Relaxed structures: In0.3125Ga0.6875As0.25Sb0.75/Al0.6875Ga0.3125As0.3125Sb0.6875 on GaSb(001)

Each layer is strained to the substrate's lattice, and an alloy is one quasirandom cell.

Bulk Al0.6875Ga0.3125As0.3125Sb0.6875, strained in its (001) plane (11 Al, 5 As, 5 Ga and 11 Sb atoms), relaxed in r2SCAN+rVV10:
32
Lattice="8.6394 0 0 0 8.6394 0 0 0 11.764" pbc="T T T"
Al 0.006 0.017 0.539
Ga 4.31 0.111 0.638
Al 4.428 4.213 0.72
Ga 8.562 4.304 0.664
Sb 2.144 0.03 2.12
Sb 6.49 0.023 2.129
Sb 2.154 4.298 2.117
As 6.499 4.292 2.112
Ga 2.141 2.17 3.644
Ga 6.494 2.273 3.589
Al 6.476 6.346 3.551
Al 2.158 6.477 3.622
Sb 4.315 2.198 5.14
Sb 8.637 2.198 5.139
Sb 4.322 6.434 5.148
Sb 8.63 6.438 5.142
Al 8.627 0.013 6.616
Al 4.327 8.636 6.648
Al 0.11 4.302 6.738
Ga 4.218 4.315 6.744
Sb 2.138 0.015 8.182
Sb 6.496 0.024 8.176
As 2.146 4.3 8.188
Sb 6.483 4.303 8.16
Al 2.058 6.362 9.596
Al 6.479 2.174 9.729
Al 2.154 2.274 9.667
Al 6.588 6.474 9.654
As 4.319 2.197 11.019
As 8.638 2.199 11.017
As 0.006 6.443 11.039
Sb 4.32 6.462 11.037

A superlattice of the two layers (15 Al, 12 As, 24 Ga, 9 In and 36 Sb atoms), relaxed in r2SCAN:
96
Lattice="8.6394 0 0 0 8.6394 0 0 0 36.0867" pbc="T T T"
Ga 4.371 4.339 0.705
Ga 8.589 4.363 0.724
Ga 4.379 8.61 0.772
In 8.581 8.599 0.838
Sb 2.163 4.332 2.125
As 2.283 8.623 2.111
Sb 6.474 4.423 2.306
As 6.353 8.534 2.29
In 2.217 2.055 3.706
In 2.19 6.584 3.749
In 6.435 2.04 3.8
Ga 6.429 6.611 3.835
Sb 0.042 2.007 5.407
Sb 8.575 6.632 5.383
Sb 4.288 2.128 5.536
Sb 4.364 6.525 5.47
Ga 4.322 4.34 6.937
In 8.629 4.312 6.931
Ga 0.1 0.009 7.085
Ga 4.232 8.631 7.061
As 2.186 0.011 8.488
Sb 6.466 0.019 8.491
Sb 2.264 4.316 8.537
Sb 6.367 4.291 8.558
Ga 2.199 6.601 9.89
Ga 2.277 2.049 9.982
Ga 6.445 6.504 9.974
Ga 6.342 2.121 10.07
Sb 0.001 2.178 11.397
Sb 0.025 6.46 11.368
As 4.302 2.071 11.501
Sb 4.296 6.536 11.476
Ga 4.305 4.217 12.788
Ga 0.008 4.329 12.87
Ga 4.314 0.06 13.036
In 8.633 8.626 13.108
Sb 2.18 4.3 14.327
Sb 6.451 4.389 14.336
As 2.273 0.027 14.469
As 6.359 8.57 14.478
In 6.452 2.1 15.947
Ga 6.412 6.553 15.904
In 2.181 2.118 16.039
In 2.203 6.531 15.99
Sb 8.506 6.491 17.531
Sb 4.439 6.48 17.633
Sb 4.359 2.171 17.739
Sb 8.596 2.158 17.688
Ga 8.515 4.359 19.135
Al 8.588 8.607 19.135
Al 4.461 4.347 19.215
Ga 4.369 8.621 19.161
As 6.499 4.336 20.639
Sb 2.144 4.359 20.559
Sb 2.164 8.614 20.6
Sb 6.474 8.638 20.731
Ga 2.163 2.182 22.05
Ga 6.476 2.301 22.095
Al 6.484 6.338 22.12
Al 2.152 6.469 22.147
Sb 0.024 2.209 23.576
Sb 4.295 2.21 23.616
Sb 0.002 6.435 23.669
Sb 4.313 6.427 23.663
Al 4.324 0.007 25.121
Al 8.636 0.036 25.08
Al 0.119 4.284 25.215
Ga 4.208 4.308 25.23
Sb 2.138 0.02 26.642
Sb 6.503 0.03 26.632
Sb 6.486 4.293 26.619
As 2.145 4.293 26.656
Al 2.058 6.36 28.036
Al 2.154 2.272 28.112
Al 6.594 6.471 28.1
Al 6.485 2.173 28.182
As 4.314 2.194 29.441
As 0.01 2.202 29.451
As 0.017 6.436 29.475
Sb 4.313 6.461 29.467
Al 0.027 0.018 30.709
Ga 4.291 0.118 30.814
Al 4.42 4.203 30.894
Ga 8.578 4.296 30.866
Sb 6.497 0.025 32.238
Sb 2.139 0.044 32.32
Sb 2.172 4.276 32.327
As 6.489 4.279 32.266
Al 6.464 6.369 33.637
Ga 6.496 2.241 33.71
Al 2.181 6.478 33.791
Ga 2.145 2.162 33.89
Sb 8.597 6.415 35.2
Sb 4.381 2.153 35.319
Sb 8.577 2.23 35.313
Sb 4.37 6.481 35.271
